Relaxed structures: Im-3m W(110) on P-3m1 Sb2Te(0001)

7 cells of W(110) on 3 of Sb2Te(0001), with [1-10] along [11-20]; the film is strained by +1.4% and −3.4% in the plane and +1.0% along its normal. The learned potential PET-MAD placed the film on the substrate, for up to three pairs of terminations. DFT then relaxed up to 6 Å on each side of the interface, with the rest of the substrate held and the rest of the film rigid, and the same atoms of each slab alone.

The strained slab of Im-3m W(110) alone (W42), relaxed in r2SCAN+rVV10:
42
Lattice="4.3157 0 0 -2.1579 11.2126 0 0 0 25.6" pbc="T T F"
W 2.2 1.487 7.194
W 0.042 3.089 7.195
W 2.2 4.691 7.195
W 0.042 6.293 7.195
W 2.2 7.895 7.194
W 0.042 9.496 7.194
W -2.116 11.098 7.194
W 0.042 1.489 9.398
W 2.2 3.09 9.398
W 0.042 4.692 9.398
W 2.2 6.294 9.398
W 0.042 7.896 9.398
W 2.2 9.498 9.398
W 0.042 11.099 9.398
W 2.2 1.489 11.666
W 0.042 3.091 11.666
W 2.2 4.692 11.666
W 0.042 6.294 11.666
W 2.2 7.896 11.666
W 0.042 9.498 11.666
W -2.116 11.1 11.666
W 0.042 1.49 13.929
W 2.2 3.091 13.929
W 0.042 4.693 13.929
W 2.199 6.295 13.929
W 0.042 7.897 13.929
W 2.199 9.498 13.929
W 0.042 11.1 13.929
W 2.2 1.488 16.175
W 0.042 3.09 16.175
W 2.2 4.691 16.175
W 0.042 6.293 16.175
W 2.199 7.895 16.175
W 0.042 9.497 16.175
W -2.116 11.099 16.175
W 0.04 1.487 18.348
W 2.198 3.089 18.348
W 0.04 4.691 18.348
W 2.198 6.293 18.348
W 0.04 7.895 18.348
W 2.198 9.496 18.348
W 0.04 11.098 18.348

The interface (Sb18Te9W42), relaxed in r2SCAN+rVV10:
69
Lattice="4.3157 0 0 -2.1579 11.2126 0 0 0 43.2" pbc="T T F"
Te 0 2.493 7.309
Te 2.158 6.23 7.309
Te 0 9.968 7.309
Sb 2.163 1.25 8.988
Sb 0.005 4.988 8.988
Sb 2.163 8.726 8.988
Te 0.001 0.002 10.951
Te 2.158 3.739 10.951
Te 0.001 7.477 10.951
Sb 0 2.492 12.87
Sb 2.158 6.229 12.87
Sb 0 9.967 12.87
Te 2.158 1.246 14.561
Te 0 4.983 14.561
Te 2.158 8.721 14.561
Sb 0 0 17.111
Sb 2.158 3.737 17.111
Sb 0 7.475 17.111
Sb -0.002 2.42 18.703
Sb 2.154 6.217 18.655
Sb -0.001 10.076 18.708
Sb -0.019 4.988 20.66
Sb 2.153 8.667 20.698
Sb 2.156 1.257 20.847
Sb -0.006 7.424 22.167
Sb 2.152 11.005 22.522
Sb 2.128 4.201 22.604
W -0.048 4.332 24.812
W 2.109 5.967 24.822
W -0.049 7.543 24.825
W 2.11 9.142 24.838
W -0.047 10.755 24.777
W -0.049 1.173 24.877
W 2.108 2.71 24.869
W -0.049 5.952 27.05
W 2.108 10.754 27.04
W 2.108 1.135 27.074
W -0.05 2.766 27.074
W 2.108 4.351 27.052
W 2.109 7.561 27.057
W -0.05 9.171 27.051
W -0.05 1.148 29.317
W 2.108 2.751 29.318
W -0.05 4.356 29.309
W 2.109 5.955 29.31
W -0.049 7.556 29.313
W 2.107 9.156 29.312
W -0.05 10.757 29.307
W 2.108 1.151 31.573
W -0.05 2.753 31.573
W 2.108 4.355 31.573
W -0.05 5.956 31.573
W 2.108 7.558 31.573
W -0.05 9.16 31.573
W 2.108 10.762 31.573
W -0.05 1.149 33.819
W 2.108 2.751 33.819
W -0.05 4.353 33.819
W 2.108 5.955 33.819
W -0.05 7.556 33.819
W 2.108 9.158 33.819
W -0.05 10.76 33.819
W 2.106 1.149 35.992
W -0.052 2.751 35.992
W 2.106 4.352 35.992
W -0.051 5.954 35.992
W 2.106 7.556 35.992
W -0.051 9.158 35.992
W 2.106 10.759 35.992
